Relaxed surfaces of RuS2 (Pnnm)

Miller indices refer to the conventional cell with roughly a = 4.6 Å, b = 5.6 Å, c = 3.6 Å. A slab's termination, or an adsorbate's site, needn't be the most stable one. Unless it was free, the lattice is the bulk crystal's, which may come from another functional.

A (101) slab (10 Ru and 20 S atoms), relaxed in r2SCAN:
30
Lattice="5.648 0 0 0 5.7996 0 0 0 26.7941" pbc="T T F"
S 4.982 0.127 7.285
S 3.49 3.026 7.285
Ru 5.585 2.257 7.894
Ru 2.887 5.157 7.894
S 2.156 1.593 8.284
S 0.668 4.493 8.284
S 4.979 2.266 10.017
S 3.493 5.166 10.017
Ru 2.835 1.508 10.584
Ru 5.637 4.407 10.584
S 0.679 0.812 11.141
S 2.145 3.711 11.141
S 3.492 1.537 12.835
S 4.98 4.437 12.835
Ru 0 0.827 13.397
Ru 2.824 3.727 13.397
S 2.156 0.117 13.959
S 0.668 3.016 13.959
S 4.969 0.842 15.654
S 3.503 3.742 15.654
Ru 2.813 0.146 16.211
Ru 0.011 3.046 16.211
S 2.155 2.287 16.777
S 0.669 5.187 16.777
S 3.492 0.061 18.51
S 4.98 2.961 18.51
Ru 2.761 2.296 18.9
Ru 0.063 5.196 18.9
S 0.666 1.527 19.509
S 2.158 4.427 19.509

A (010) slab (6 Ru and 12 S atoms), relaxed in r2SCAN:
18
Lattice="3.5791 0 0 0 4.5635 0 0 0 29.8685" pbc="T T F"
S 0 0.855 7.237
Ru 1.79 2.207 7.973
S 0 3.646 8.526
S 1.79 1.389 10.015
Ru 0 0.025 10.696
S 1.79 3.21 11.372
S 0 0.927 12.854
Ru 1.79 2.305 13.523
S 0 3.69 14.186
S 1.79 1.409 15.683
Ru 0 0.023 16.345
S 1.79 3.208 17.014
S 0 0.928 18.497
Ru 1.79 2.307 19.173
S 0 3.67 19.854
S 1.79 1.364 21.342
Ru 0 4.489 21.896
S 1.79 3.137 22.632

A (110) slab (8 Ru and 16 S atoms), relaxed in r2SCAN with the first 10 atoms held:
24
Lattice="3.5791 0 0 0 7.2612 0 0 0 27.7836" pbc="T T F"
Ru 1.79 2.106 11.418
Ru 0 5.736 11.418
S 1.79 7.122 12.077
S 0 2.458 12.911
S 0 4.621 13.474
S 1.79 7.218 14.309
Ru 0 1.343 14.968
Ru 1.79 4.974 14.968
S 1.79 2.729 15.626
S 0 5.326 16.461
S 1.79 1.418 7.244
Ru 0 2.809 7.966
Ru 1.79 6.516 8.026
S 1.79 4.244 8.472
S 0 6.772 9.323
S 0 1.805 9.922
S 1.79 4.347 10.775
S 0 0.23 17.032
S 1.79 2.805 17.839
Ru 1.79 0.538 18.485
Ru 0 4.228 18.564
S 1.79 5.604 19.1
S 0 1.024 20.094
S 0 3.018 20.537
